Relaxed structures: InAs0.625Sb0.375/In0.3125Ga0.6875As0.0625Sb0.9375 on InAs0.625Sb0.375(001)

Each layer is strained to the substrate's lattice, and an alloy is one quasirandom cell.

Bulk In0.3125Ga0.6875As0.0625Sb0.9375, strained in its (001) plane (1 As, 11 Ga, 5 In and 15 Sb atoms), relaxed in r2SCAN+rVV10:
32
Lattice="8.8417 0 0 0 8.8417 0 0 0 12.3604" pbc="T T T"
In 0.021 4.432 0.717
Ga 4.395 4.44 0.697
Ga 0.003 8.823 0.663
Ga 4.414 8.826 0.66
Sb 6.641 8.839 2.118
Sb 6.532 4.419 2.238
Sb 2.194 8.761 2.21
Sb 2.303 4.512 2.33
In 2.199 2.192 3.89
In 6.636 2.166 3.862
Ga 2.202 6.659 3.886
In 6.634 6.671 3.863
Sb 4.434 2.123 5.542
Sb 0.064 6.618 5.514
Sb 4.344 6.72 5.452
Sb 8.82 2.231 5.603
Ga 0.01 8.825 7.027
Ga 4.409 8.819 7.032
In 4.509 4.444 7.101
Ga 8.761 4.442 7.115
Sb 2.222 8.84 8.525
Sb 6.619 8.822 8.505
Sb 2.128 4.423 8.611
As 6.725 4.433 8.6
Ga 2.213 2.187 10.039
Ga 6.64 2.277 9.97
Ga 6.641 6.557 9.966
Ga 2.215 6.655 10.039
Sb 0.004 2.132 11.486
Sb 4.42 2.232 11.532
Sb 4.437 6.611 11.507
Sb 8.833 6.703 11.463

A superlattice of the two layers (18 As, 15 Ga, 33 In and 30 Sb atoms), relaxed in r2SCAN:
96
Lattice="8.8417 0 0 0 8.8417 0 0 0 37.2809" pbc="T T T"
In 0.024 0 0.854
In 0.027 4.425 0.89
In 4.4 4.454 0.94
In 4.404 8.812 0.96
As 2.18 0.01 2.4
As 2.192 4.412 2.437
As 6.654 4.43 2.386
As 6.667 8.832 2.354
In 2.199 2.189 3.918
In 6.645 2.189 3.869
In 2.127 6.652 3.871
In 6.715 6.652 3.856
As 4.433 2.153 5.376
As 8.83 2.176 5.389
As 8.838 6.678 5.418
Sb 4.425 6.662 5.461
In 8.837 4.419 6.799
In 4.424 4.28 6.917
In 8.837 0.018 6.971
In 4.423 0.115 7.084
As 2.173 0.053 8.53
As 6.666 0.052 8.533
Sb 2.169 4.387 8.537
Sb 6.671 4.388 8.541
In 2.203 6.738 10.064
In 6.634 6.739 10.062
In 2.095 2.122 10.185
In 6.742 2.121 10.183
Sb 4.42 2.186 11.751
As 8.837 2.169 11.782
Sb 4.422 6.66 11.76
Sb 8.835 6.66 11.775
In 8.831 4.311 13.338
In 8.832 0.098 13.405
In 4.424 4.413 13.436
In 4.424 0.011 13.47
As 2.194 0.039 14.89
As 6.64 0.048 14.917
As 2.175 4.38 14.873
As 6.66 4.374 14.904
In 2.119 6.634 16.29
In 6.713 6.639 16.315
In 2.223 2.205 16.42
In 6.608 2.202 16.476
As 0.024 2.119 17.9
Sb 4.404 6.625 17.917
As 0.007 6.717 17.858
As 4.383 2.22 17.996
Ga 0.031 8.826 19.217
Ga 4.379 0.08 19.341
Ga 4.386 4.347 19.348
In 0.018 4.431 19.27
Sb 6.666 0.013 20.7
Sb 6.551 4.4 20.837
Sb 2.273 4.496 20.94
Sb 2.162 8.777 20.854
In 6.635 6.675 22.436
In 2.169 2.2 22.526
In 6.668 2.158 22.472
Ga 2.194 6.652 22.49
Sb 4.349 6.716 24.043
Sb 4.441 2.122 24.132
Sb 0.054 6.615 24.114
Sb 8.814 2.231 24.247
Ga 0.006 8.814 25.64
Ga 4.412 8.817 25.627
In 4.512 4.441 25.699
Ga 8.758 4.45 25.731
Sb 2.224 8.835 27.128
Sb 6.618 8.817 27.113
Sb 2.129 4.424 27.22
As 6.724 4.434 27.21
Ga 2.212 2.182 28.647
Ga 6.644 2.275 28.576
Ga 6.645 6.555 28.575
Ga 2.213 6.656 28.65
Sb 0.001 2.125 30.105
Sb 4.427 2.229 30.13
Sb 4.443 6.61 30.103
Sb 8.832 6.706 30.085
Ga 4.4 4.442 31.647
Ga 4.437 8.82 31.61
In 0.023 4.428 31.695
Ga 8.835 8.821 31.661
Sb 6.62 8.832 33.128
Sb 6.523 4.424 33.201
Sb 2.232 8.755 33.156
Sb 2.321 4.507 33.283
In 2.257 2.178 34.833
Ga 2.244 6.661 34.83
In 6.586 2.189 34.851
In 6.612 6.647 34.871
Sb 0.11 6.626 36.414
Sb 0.005 2.221 36.466
Sb 4.324 6.653 36.476
Sb 4.417 2.194 36.585
